Relaxed structures from a DFT study of C on As's site at the perfect screw dislocation in GaAs (F-43m)

They can include metastable forms and reference structures, such as a clean host or a free molecule. Learned potentials proposed many of the starting structures, and made any amorphous part.

Carriers that the clean core traps (288 As and 288 Ga atoms, charge +2), relaxed in r2SCAN:
576
Lattice="21.2493 -19.6576 2.0034 20.655 19.6576 -2.0062 0 0 16.0337" pbc="T T T"
Ga 30.107 10.238 -0.982
As 27.777 9.468 -0.758
Ga 13.837 6.885 -0.673
As 13.842 9.341 -0.743
As 25.457 6.201 -0.566
Ga 16.153 10.178 -0.595
Ga 23.119 10.267 -0.569
As 16.152 12.635 -0.56
Ga 25.43 13.559 -0.597
As 18.507 6.126 -0.503
Ga 20.812 6.971 -0.488
As 20.807 9.425 -0.53
As 23.113 12.721 -0.508
Ga 18.462 13.476 -0.473
Ga 18.533 3.675 -0.357
As 18.438 15.931 -0.327
Ga 20.741 16.785 -0.298
Ga 16.427 0.381 -0.041
Ga 40.734 0.404 0.025
As 20.664 19.233 -0.033
Ga 5.793 0.48 0.111
As 25.709 -3.653 0.408
Ga 14.124 -2.955 0.383
As 5.691 2.919 0.385
Ga 36.006 3.622 0.407
Ga 28.037 -2.858 0.508
As 33.677 2.756 0.553
Ga 8.006 3.689 0.623
As 11.855 -3.884 0.692
As 8.01 6.156 0.738
Ga 11.814 -6.297 0.768
As 30.4 -6.951 0.853
Ga 31.296 6.952 0.883
As 10.335 9.394 0.99
As 31.291 9.406 0.969
As 9.461 -6.969 1.114
Ga 10.33 6.931 1.068
Ga 32.704 -6.143 1.198
As 28.954 6.218 1.199
Ga 12.663 10.17 1.209
As 32.677 -3.637 1.286
As 12.727 2.781 1.333
Ga 28.88 3.788 1.259
Ga 26.611 10.284 1.287
As 15.016 6.089 1.376
Ga 24.287 7.009 1.45
As 17.322 9.38 1.426
As 24.292 9.46 1.419
As 26.616 12.742 1.36
Ga 14.979 13.45 1.427
Ga 7.043 -2.769 1.525
Ga 15.028 3.631 1.523
As 21.982 6.162 1.526
Ga 17.327 6.924 1.477
Ga 19.632 10.22 1.475
As 19.624 12.674 1.525
Ga 21.933 13.517 1.52
As 4.742 -3.641 1.582
Ga 35.022 -2.92 1.583
As 26.61 2.944 1.579
As 10.714 -0.571 1.661
As 19.704 2.852 1.684
Ga 21.998 3.711 1.666
As 21.9 15.968 1.677
As 34.858 -0.472 1.908
Ga 12.947 0.366 1.92
Ga 26.625 0.522 1.935
As 17.502 -0.454 2.028
As 24.38 -0.395 2.001
Ga 2.289 0.438 2.001
Ga 19.79 0.407 1.977
Ga 37.209 0.379 2.005
As 6.961 -0.336 2.094
As 20.012 -16.805 2.286
Ga 22.318 -15.953 2.304
As 22.203 -3.688 2.301
Ga 17.57 -2.904 2.28
Ga 24.505 -2.843 2.348
As 22.287 -13.5 2.443
As 19.926 -6.986 2.446
As 15.27 -3.754 2.405
As 37.17 2.819 2.372
Ga 4.539 3.726 2.407
Ga 17.637 -12.737 2.483
Ga 24.6 -12.667 2.52
As 17.624 -10.282 2.538
Ga 19.939 -9.442 2.492
Ga 15.281 -6.206 2.537
Ga 22.236 -6.145 2.455
As 15.315 -13.577 2.574
As 24.593 -10.208 2.553
As 26.906 -6.913 2.622
Ga 10.613 -2.916 2.611
Ga 12.969 -9.478 2.75
Ga 26.906 -9.374 2.689
As 29.248 -3.64 2.661
As 9.177 3.008 2.724
Ga 32.528 3.632 2.707
As 12.97 -7.03 2.768
Ga 29.238 -6.128 2.808
As 32.477 6.092 2.814
Ga 30.112 10.245 3.027
Ga 9.079 0.604 3.069
As 11.523 6.103 3.14
As 33.916 -7.029 3.193
Ga 8.289 -6.1 3.183
As 30.145 3.002 3.198
Ga 11.525 3.635 3.233
Ga 13.839 6.914 3.337
Ga 27.774 7.003 3.254
As 13.83 9.377 3.265
As 27.785 9.457 3.256
As 8.316 -3.632 3.36
Ga 31.541 -2.954 3.378
As 25.457 6.2 3.449
Ga 16.149 10.189 3.411
Ga 23.114 10.259 3.439
As 16.143 12.647 3.444
Ga 25.425 13.55 3.404
As 18.498 6.114 3.505
Ga 20.806 6.963 3.521
As 20.803 9.417 3.478
As 23.11 12.712 3.497
Ga 18.455 13.485 3.534
As 36.216 -3.749 3.563
Ga 3.547 -2.834 3.645
As 16.215 2.809 3.587
Ga 25.449 3.758 3.596
Ga 38.523 -2.903 3.692
As 23.165 2.89 3.692
Ga 18.521 3.66 3.652
As 18.427 15.941 3.681
Ga 20.731 16.792 3.713
As 38.453 -0.451 3.941
Ga 29.837 0.743 3.871
As 3.39 -0.396 3.987
As 20.959 -0.425 4.001
As 27.757 -0.397 4.003
Ga 16.263 0.371 3.972
Ga 23.23 0.444 3.973
Ga 40.752 0.405 3.995
As 20.642 19.241 3.986
As 13.938 -0.485 4.071
Ga 5.658 0.436 4.074
Ga 33.914 0.409 4.075
As 23.484 -16.773 4.285
Ga 18.835 -15.995 4.319
As 18.736 -3.728 4.298
Ga 21.033 -2.875 4.274
Ga 18.761 -6.182 4.443
As 25.677 -3.657 4.425
Ga 14.079 -2.929 4.39
As 5.713 2.903 4.394
Ga 36.009 3.647 4.442
As 18.803 -13.541 4.467
As 25.763 -13.478 4.53
Ga 21.119 -12.699 4.455
As 21.105 -10.243 4.499
Ga 23.419 -9.409 4.54
As 16.452 -7.024 4.527
As 23.405 -6.95 4.486
Ga 27.992 -2.862 4.546
As 31.71 -0.609 4.497
Ga 14.154 -12.764 4.628
Ga 16.46 -9.477 4.559
Ga 25.718 -6.122 4.584
As 33.693 2.806 4.633
Ga 28.077 -12.664 4.704
As 14.145 -10.314 4.703
As 28.076 -10.21 4.715
As 11.745 -3.666 4.677
Ga 8 3.826 4.683
Ga 11.76 -6.149 4.768
As 7.989 6.248 4.762
Ga 30.402 -9.442 4.946
As 30.411 -6.982 4.87
Ga 31.291 6.938 4.891
As 10.339 9.403 5.002
As 31.289 9.395 4.972
As 9.452 -6.951 5.129
Ga 10.334 6.944 5.076
Ga 32.764 -6.316 5.198
As 28.962 6.17 5.22
As 32.811 -3.891 5.289
Ga 12.666 10.17 5.253
Ga 26.6 10.287 5.287
As 12.72 2.731 5.371
Ga 28.92 3.722 5.358
As 15.009 6.072 5.38
As 17.319 9.377 5.428
As 24.286 9.457 5.428
As 26.6 12.737 5.367
Ga 7.062 -2.812 5.499
Ga 15.025 3.607 5.538
As 21.978 6.16 5.534
Ga 17.321 6.917 5.484
Ga 24.282 7.006 5.463
Ga 19.632 10.22 5.48
As 19.627 12.677 5.527
Ga 14.984 13.44 5.45
Ga 21.939 13.522 5.524
As 4.747 -3.656 5.582
Ga 35.085 -2.954 5.59
As 26.616 2.92 5.601
Ga 9.043 0.55 5.674
As 19.701 2.851 5.69
Ga 21.995 3.709 5.678
As 21.911 15.977 5.678
As 35.15 -0.501 5.934
As 17.499 -0.462 5.975
As 6.834 -0.393 6.025
As 24.363 -0.398 6.025
Ga 2.284 0.438 6.044
Ga 19.778 0.404 5.954
Ga 37.397 0.385 6.014
Ga 26.621 0.488 5.979
Ga 12.852 0.326 6.135
As 20.01 -16.807 6.287
Ga 22.315 -15.961 6.306
As 22.194 -3.691 6.318
Ga 17.559 -2.91 6.274
As 22.288 -13.507 6.449
As 15.262 -3.763 6.385
Ga 24.491 -2.842 6.372
As 37.204 2.816 6.378
Ga 4.535 3.725 6.388
Ga 17.639 -12.729 6.496
Ga 24.6 -12.671 6.529
Ga 19.938 -9.44 6.504
As 19.923 -6.985 6.46
Ga 15.278 -6.216 6.532
Ga 22.232 -6.147 6.468
As 15.322 -13.561 6.601
As 17.624 -10.276 6.553
As 24.587 -10.216 6.56
As 26.895 -6.945 6.625
As 29.228 -3.688 6.648
Ga 12.963 -9.483 6.724
Ga 26.905 -9.404 6.692
As 12.96 -7.03 6.715
As 9.172 2.863 6.657
Ga 29.217 -6.153 6.807
Ga 10.611 -3.018 6.824
Ga 32.436 3.653 6.771
As 32.464 6.11 6.838
As 31.691 -0.65 7.026
Ga 30.106 10.235 7.033
As 10.699 -0.594 7.084
As 11.508 6.095 7.144
Ga 8.268 -6.109 7.202
Ga 31.575 -3.08 7.2
Ga 11.48 3.633 7.209
Ga 27.761 7.023 7.243
As 27.775 9.466 7.249
As 33.918 -7.033 7.266
As 30.127 2.852 7.301
Ga 13.837 6.883 7.343
As 13.842 9.337 7.273
As 8.273 -3.654 7.398
Ga 16.154 10.175 7.421
Ga 23.116 10.269 7.447
Ga 25.428 13.561 7.415
As 18.505 6.126 7.514
As 25.455 6.19 7.454
Ga 20.811 6.971 7.53
As 20.805 9.425 7.486
As 16.154 12.632 7.456
As 23.111 12.723 7.507
Ga 18.463 13.476 7.543
As 36.224 -3.762 7.6
Ga 3.561 -2.824 7.645
As 16.237 2.815 7.604
Ga 25.458 3.742 7.616
Ga 38.525 -2.908 7.716
As 23.161 2.89 7.702
Ga 18.531 3.674 7.661
As 18.441 15.93 7.691
Ga 20.743 16.786 7.719
Ga 33.851 0.336 7.876
As 38.47 -0.46 8.008
As 3.487 -0.382 8
As 20.911 -0.422 8.011
As 27.774 -0.401 8.001
Ga 16.428 0.38 7.976
Ga 23.19 0.444 7.982
Ga 40.75 0.405 8.034
As 20.667 19.234 7.984
As 14.189 -0.507 8.059
Ga 5.792 0.48 8.127
As 23.477 -16.769 8.295
Ga 18.851 -15.984 8.33
As 18.716 -3.723 8.306
Ga 21.013 -2.871 8.281
Ga 29.983 0.549 8.326
As 25.687 -3.669 8.427
Ga 14.124 -2.956 8.4
As 5.69 2.919 8.401
Ga 35.995 3.62 8.433
As 18.814 -13.535 8.474
As 25.766 -13.478 8.541
Ga 21.125 -12.697 8.461
As 21.108 -10.243 8.507
Ga 23.421 -9.409 8.55
As 16.439 -7.015 8.538
As 23.406 -6.954 8.494
Ga 18.749 -6.178 8.452
Ga 27.994 -2.827 8.524
Ga 14.139 -12.741 8.644
Ga 16.45 -9.47 8.57
Ga 25.719 -6.126 8.588
As 33.683 2.741 8.6
Ga 8.006 3.688 8.64
Ga 28.073 -12.643 8.749
As 14.126 -10.282 8.713
As 28.076 -10.193 8.741
As 11.855 -3.885 8.708
Ga 11.813 -6.298 8.784
As 8.01 6.154 8.756
As 30.406 -6.966 8.876
Ga 31.286 6.968 8.903
Ga 30.409 -9.433 8.96
As 10.336 9.389 9.01
As 31.293 9.42 8.987
As 9.461 -6.97 9.128
Ga 10.33 6.927 9.087
Ga 32.722 -6.191 9.225
As 28.942 6.253 9.213
Ga 12.668 10.155 9.234
As 32.725 -3.71 9.319
Ga 28.941 3.832 9.279
Ga 26.607 10.293 9.293
As 12.726 2.781 9.351
As 15.015 6.09 9.395
As 17.321 9.38 9.444
As 24.291 9.464 9.433
As 26.615 12.749 9.37
Ga 14.984 13.439 9.449
Ga 7.042 -2.768 9.541
Ga 15.027 3.632 9.541
As 21.981 6.163 9.542
Ga 17.327 6.924 9.495
Ga 24.287 7.012 9.464
Ga 19.632 10.22 9.492
As 19.623 12.675 9.543
Ga 21.933 13.518 9.537
As 4.739 -3.639 9.597
Ga 35.051 -2.94 9.599
As 26.657 2.911 9.596
As 10.715 -0.571 9.676
As 19.702 2.853 9.703
Ga 21.996 3.711 9.686
As 21.899 15.969 9.697
As 34.944 -0.49 9.909
Ga 12.948 0.366 9.937
Ga 26.604 0.449 9.947
As 24.342 -0.397 10.02
Ga 2.29 0.438 10.019
Ga 19.782 0.408 10.004
Ga 37.262 0.38 10.013
As 17.497 -0.453 10.051
As 6.959 -0.335 10.111
As 20.018 -16.804 10.3
Ga 22.321 -15.952 10.32
As 22.191 -3.694 10.317
Ga 17.568 -2.904 10.3
As 15.269 -3.752 10.423
Ga 24.485 -2.839 10.36
As 37.187 2.819 10.383
Ga 4.539 3.727 10.424
As 22.289 -13.499 10.459
Ga 17.636 -12.738 10.501
Ga 24.6 -12.666 10.536
Ga 19.937 -9.444 10.509
As 19.921 -6.988 10.463
Ga 22.23 -6.148 10.471
As 15.317 -13.578 10.596
As 17.622 -10.282 10.555
As 24.593 -10.208 10.569
As 26.908 -6.915 10.634
Ga 15.281 -6.204 10.555
As 29.264 -3.638 10.647
Ga 10.614 -2.915 10.627
Ga 26.906 -9.373 10.705
As 9.177 3.008 10.742
Ga 32.486 3.662 10.722
Ga 12.97 -9.471 10.767
As 12.97 -7.025 10.786
Ga 29.235 -6.115 10.815
As 32.484 6.119 10.829
Ga 30.03 0.619 10.91
Ga 30.112 10.26 11.042
Ga 9.078 0.603 11.085
As 33.925 -7.051 11.225
Ga 8.289 -6.097 11.197
As 30.136 3.026 11.231
As 11.523 6.102 11.159
Ga 11.524 3.634 11.251
Ga 27.762 7.045 11.253
As 13.831 9.373 11.291
As 27.779 9.488 11.267
As 8.316 -3.629 11.374
Ga 31.574 -2.961 11.353
Ga 13.839 6.911 11.358
Ga 16.15 10.187 11.432
Ga 25.426 13.549 11.421
As 18.499 6.116 11.523
As 25.46 6.203 11.458
Ga 20.806 6.965 11.537
As 20.804 9.418 11.495
Ga 23.115 10.261 11.455
As 16.143 12.645 11.469
As 23.111 12.713 11.514
As 36.227 -3.761 11.589
As 16.214 2.81 11.606
Ga 25.466 3.752 11.568
Ga 18.455 13.484 11.555
Ga 38.529 -2.907 11.714
Ga 3.546 -2.835 11.663
As 23.175 2.896 11.706
Ga 18.52 3.662 11.67
As 18.425 15.94 11.706
Ga 20.729 16.792 11.735
As 27.93 -0.329 11.931
As 38.467 -0.455 11.965
As 3.388 -0.396 12.007
As 20.961 -0.421 12.029
Ga 16.261 0.373 11.993
Ga 33.965 0.38 12.032
Ga 40.761 0.405 12.018
Ga 23.231 0.451 11.994
As 20.638 19.24 12.013
As 13.937 -0.483 12.091
Ga 5.656 0.436 12.092
As 31.738 -0.587 12.204
As 23.486 -16.772 12.301
Ga 18.845 -15.991 12.334
As 18.739 -3.725 12.318
Ga 21.036 -2.871 12.292
As 25.69 -3.644 12.42
Ga 14.08 -2.926 12.408
As 5.712 2.904 12.412
Ga 36.022 3.651 12.447
As 18.81 -13.538 12.483
As 25.764 -13.477 12.547
Ga 21.123 -12.695 12.472
As 21.108 -10.239 12.515
As 16.456 -7.018 12.544
As 23.411 -6.943 12.5
Ga 18.764 -6.178 12.461
Ga 27.986 -2.774 12.477
Ga 14.158 -12.749 12.643
Ga 16.464 -9.47 12.576
Ga 23.422 -9.403 12.556
Ga 25.724 -6.108 12.592
As 33.714 2.793 12.6
Ga 28.077 -12.663 12.721
As 14.151 -10.302 12.72
As 28.076 -10.209 12.731
As 11.746 -3.66 12.694
Ga 8 3.827 12.7
Ga 11.762 -6.142 12.785
As 7.989 6.25 12.779
As 30.409 -6.979 12.879
Ga 31.293 6.967 12.892
Ga 30.401 -9.438 12.961
As 10.337 9.408 13.018
As 31.293 9.418 12.987
As 9.452 -6.939 13.146
Ga 10.334 6.947 13.093
Ga 32.761 -6.317 13.218
As 28.953 6.238 13.217
As 32.804 -3.895 13.291
Ga 28.911 3.809 13.252
Ga 12.662 10.177 13.275
Ga 26.601 10.29 13.309
As 12.72 2.731 13.389
As 15.011 6.071 13.4
As 17.321 9.376 13.448
As 24.288 9.458 13.444
As 26.601 12.74 13.388
Ga 7.063 -2.812 13.515
As 21.98 6.163 13.55
Ga 17.322 6.918 13.503
Ga 24.285 7.008 13.469
Ga 19.634 10.22 13.498
As 19.628 12.676 13.546
Ga 14.978 13.444 13.471
Ga 21.941 13.521 13.542
As 4.748 -3.657 13.599
Ga 35.076 -2.967 13.605
As 26.636 2.949 13.592
Ga 15.025 3.607 13.557
Ga 9.043 0.551 13.691
As 19.703 2.854 13.706
Ga 21.997 3.713 13.683
As 21.912 15.976 13.697
As 35.149 -0.508 13.938
Ga 26.706 0.51 13.874
As 17.503 -0.459 13.996
As 6.834 -0.393 14.042
As 24.433 -0.382 14.022
Ga 19.782 0.406 13.976
Ga 37.398 0.382 14.034
Ga 2.282 0.438 14.066
Ga 12.85 0.326 14.153
As 20.015 -16.806 14.304
Ga 22.319 -15.959 14.324
As 22.215 -3.679 14.333
Ga 17.563 -2.906 14.293
As 15.266 -3.758 14.403
Ga 24.518 -2.83 14.373
As 37.209 2.816 14.387
Ga 4.535 3.725 14.406
As 22.291 -13.505 14.466
Ga 17.646 -12.724 14.511
Ga 24.602 -12.667 14.546
Ga 19.945 -9.433 14.521
As 19.932 -6.978 14.476
Ga 15.282 -6.21 14.549
Ga 22.243 -6.138 14.482
As 15.329 -13.556 14.611
As 17.631 -10.27 14.568
As 24.589 -10.212 14.576
As 26.896 -6.937 14.635
As 29.207 -3.674 14.614
Ga 12.969 -9.47 14.738
Ga 26.906 -9.398 14.706
As 12.964 -7.02 14.732
As 31.703 -0.618 14.733
As 9.172 2.864 14.673
Ga 32.519 3.677 14.702
Ga 29.215 -6.14 14.812
Ga 10.612 -3.017 14.842
As 32.472 6.127 14.834
As 10.697 -0.593 15.103
Ga 8.268 -6.106 15.221
Ga 31.529 -3.046 15.157
As 30.129 3.036 15.229
Ga 11.479 3.634 15.226
As 11.507 6.097 15.16
As 33.91 -7.022 15.29
Ga 27.766 7.025 15.263
As 8.274 -3.652 15.417
Ga 29.799 0.685 15.36
As 36.208 -3.756 15.626
As 16.239 2.816 15.621
Ga 25.446 3.756 15.588
Ga 38.513 -2.907 15.737
Ga 3.563 -2.826 15.664
As 23.162 2.893 15.711
Ga 33.831 0.365 15.852
As 38.447 -0.459 16.04
As 3.489 -0.384 16.019
As 20.943 -0.416 16.023
As 27.802 -0.402 16.041
Ga 23.234 0.447 15.981
As 14.188 -0.506 16.076
As 23.478 -16.769 16.314
Ga 18.855 -15.983 16.345
As 18.728 -3.717 16.322
Ga 21.028 -2.866 16.295
As 18.816 -13.533 16.49
Ga 21.128 -12.694 16.478
As 21.113 -10.239 16.524
As 23.415 -6.945 16.511
Ga 18.757 -6.173 16.468
As 25.766 -13.476 16.559
Ga 16.456 -9.465 16.585
Ga 23.426 -9.403 16.566
As 16.445 -7.01 16.554
Ga 25.73 -6.118 16.603
Ga 14.151 -12.73 16.651
As 14.131 -10.274 16.727
Ga 28.074 -12.64 16.765
As 28.076 -10.188 16.756
Ga 30.408 -9.423 16.974
